Relaxed structures from a DFT study of Mo on Cu's site in Cu (Fm-3m)

They can include metastable forms and reference structures, such as a clean host or a free molecule. Learned potentials proposed many of the starting structures, and made any amorphous part.

A periodic cell (Cu215Mo), relaxed in r2SCAN:
216
Lattice="0 10.7276 10.7276 10.7276 0 10.7276 10.7276 10.7276 0" pbc="T T T"
Mo 0 0 0
Cu 1.819 1.819 0
Cu 3.589 3.589 0
Cu 5.364 5.364 0
Cu 7.138 7.138 0
Cu 8.909 8.909 0
Cu 1.819 0 1.819
Cu 0 1.819 1.819
Cu 3.586 1.795 1.795
Cu 1.795 3.586 1.795
Cu 5.367 3.578 1.79
Cu 3.578 5.367 1.79
Cu 7.15 5.361 1.79
Cu 8.932 7.141 1.795
Cu 5.361 7.15 1.79
Cu 7.141 8.932 1.795
Cu 10.728 8.909 1.819
Cu 8.909 10.728 1.819
Cu 3.589 0 3.589
Cu 1.795 1.795 3.586
Cu 5.367 1.79 3.578
Cu 0 3.589 3.589
Cu 3.58 3.58 3.58
Cu 7.152 3.576 3.576
Cu 1.79 5.367 3.578
Cu 5.364 5.364 3.577
Cu 8.938 5.361 3.578
Cu 7.148 7.148 3.58
Cu 10.728 7.138 3.589
Cu 3.576 7.152 3.576
Cu 5.361 8.938 3.578
Cu 8.932 8.932 3.586
Cu 7.138 10.728 3.589
Cu 10.728 10.728 3.574
Cu 5.364 0 5.364
Cu 3.578 1.79 5.367
Cu 7.15 1.79 5.361
Cu 1.79 3.578 5.367
Cu 5.364 3.577 5.364
Cu 8.938 3.578 5.361
Cu 0 5.364 5.364
Cu 3.577 5.364 5.364
Cu 7.151 5.364 5.364
Cu 10.728 5.364 5.364
Cu 1.79 7.15 5.361
Cu 5.364 7.151 5.364
Cu 8.938 7.15 5.367
Cu 12.517 7.15 5.367
Cu 3.578 8.938 5.361
Cu 7.15 8.938 5.367
Cu 10.728 8.94 5.363
Cu 14.305 8.938 5.367
Cu 5.364 10.728 5.364
Cu 8.94 10.728 5.363
Cu 12.516 10.728 5.363
Cu 7.15 12.517 5.367
Cu 10.728 12.516 5.363
Cu 8.938 14.305 5.367
Cu 7.138 0 7.138
Cu 8.932 1.795 7.141
Cu 7.148 3.58 7.148
Cu 10.728 3.589 7.138
Cu 0 7.138 7.138
Cu 3.58 7.148 7.148
Cu 1.795 8.932 7.141
Cu 3.589 10.728 7.138
Cu 10.728 10.728 7.149
Cu 5.361 1.79 7.15
Cu 3.576 3.576 7.152
Cu 1.79 5.361 7.15
Cu 5.364 5.364 7.151
Cu 8.938 5.367 7.15
Cu 12.517 5.367 7.15
Cu 7.152 7.152 7.152
Cu 10.728 7.152 7.152
Cu 14.303 7.152 7.152
Cu 5.367 8.938 7.15
Cu 8.941 8.941 7.153
Cu 12.515 8.941 7.153
Cu 16.088 8.938 7.15
Cu 7.152 10.728 7.152
Cu 14.303 10.728 7.152
Cu 5.367 12.517 7.15
Cu 8.941 12.515 7.153
Cu 12.515 12.515 7.153
Cu 7.152 14.303 7.152
Cu 10.728 14.303 7.152
Cu 8.938 16.088 7.15
Cu 8.909 0 8.909
Cu 7.141 1.795 8.932
Cu 10.728 1.819 8.909
Cu 5.361 3.578 8.938
Cu 8.932 3.586 8.932
Cu 3.578 5.361 8.938
Cu 7.15 5.367 8.938
Cu 10.728 5.363 8.94
Cu 14.305 5.367 8.938
Cu 1.795 7.141 8.932
Cu 5.367 7.15 8.938
Cu 8.941 7.153 8.941
Cu 12.515 7.153 8.941
Cu 16.088 7.15 8.938
Cu 0 8.909 8.909
Cu 3.586 8.932 8.932
Cu 7.153 8.941 8.941
Cu 10.728 8.94 8.94
Cu 14.303 8.941 8.941
Cu 1.819 10.728 8.909
Cu 5.363 10.728 8.94
Cu 8.94 10.728 8.94
Cu 12.515 10.728 8.94
Cu 16.092 10.728 8.94
Cu 7.153 12.515 8.941
Cu 10.728 12.515 8.94
Cu 14.303 12.515 8.941
Cu 5.367 14.305 8.938
Cu 8.941 14.303 8.941
Cu 12.515 14.303 8.941
Cu 7.15 16.088 8.938
Cu 10.728 16.092 8.94
Cu 8.909 1.819 10.728
Cu 7.138 3.589 10.728
Cu 10.728 3.574 10.728
Cu 5.364 5.364 10.728
Cu 8.94 5.363 10.728
Cu 12.516 5.363 10.728
Cu 3.589 7.138 10.728
Cu 10.728 7.149 10.728
Cu 7.152 7.152 10.728
Cu 14.303 7.152 10.728
Cu 1.819 8.909 10.728
Cu 5.363 8.94 10.728
Cu 8.94 8.94 10.728
Cu 12.515 8.94 10.728
Cu 16.092 8.94 10.728
Cu 3.574 10.728 10.728
Cu 7.149 10.728 10.728
Cu 10.728 10.728 10.728
Cu 14.306 10.728 10.728
Cu 17.881 10.728 10.728
Cu 5.363 12.516 10.728
Cu 8.94 12.515 10.728
Cu 12.515 12.515 10.728
Cu 16.092 12.516 10.728
Cu 7.152 14.303 10.728
Cu 10.728 14.306 10.728
Cu 14.303 14.303 10.728
Cu 8.94 16.092 10.728
Cu 12.516 16.092 10.728
Cu 10.728 17.881 10.728
Cu 7.15 5.367 12.517
Cu 10.728 5.363 12.516
Cu 5.367 7.15 12.517
Cu 8.941 7.153 12.515
Cu 12.515 7.153 12.515
Cu 7.153 8.941 12.515
Cu 10.728 8.94 12.515
Cu 14.303 8.941 12.515
Cu 5.363 10.728 12.516
Cu 8.94 10.728 12.515
Cu 12.515 10.728 12.515
Cu 16.092 10.728 12.516
Cu 7.153 12.515 12.515
Cu 10.728 12.515 12.515
Cu 14.303 12.515 12.515
Cu 17.869 12.523 12.523
Cu 8.941 14.303 12.515
Cu 12.515 14.303 12.515
Cu 16.088 14.305 12.517
Cu 19.66 14.314 12.523
Cu 10.728 16.092 12.516
Cu 14.305 16.088 12.517
Cu 12.523 17.869 12.523
Cu 14.314 19.66 12.523
Cu 8.938 5.367 14.305
Cu 7.152 7.152 14.303
Cu 10.728 7.152 14.303
Cu 5.367 8.938 14.305
Cu 8.941 8.941 14.303
Cu 12.515 8.941 14.303
Cu 7.152 10.728 14.303
Cu 10.728 10.728 14.306
Cu 14.303 10.728 14.303
Cu 8.941 12.515 14.303
Cu 12.515 12.515 14.303
Cu 16.088 12.517 14.305
Cu 19.66 12.523 14.314
Cu 10.728 14.303 14.303
Cu 14.303 14.303 14.303
Cu 17.876 14.307 14.307
Cu 12.517 16.088 14.305
Cu 16.091 16.091 14.305
Cu 14.307 17.876 14.307
Cu 12.523 19.66 14.314
Cu 8.938 7.15 16.088
Cu 7.15 8.938 16.088
Cu 10.728 8.94 16.092
Cu 8.94 10.728 16.092
Cu 12.516 10.728 16.092
Cu 10.728 12.516 16.092
Cu 14.305 12.517 16.088
Cu 12.517 14.305 16.088
Cu 16.091 14.305 16.091
Cu 14.305 16.091 16.091
Cu 17.878 16.091 16.091
Cu 16.091 17.878 16.091
Cu 10.728 10.728 17.881
Cu 12.523 12.523 17.869
Cu 14.307 14.307 17.876
Cu 16.091 16.091 17.878
Cu 17.876 17.876 17.876
Cu 19.66 19.66 17.869
Cu 14.314 12.523 19.66
Cu 12.523 14.314 19.66
Cu 19.66 17.869 19.66
Cu 17.869 19.66 19.66
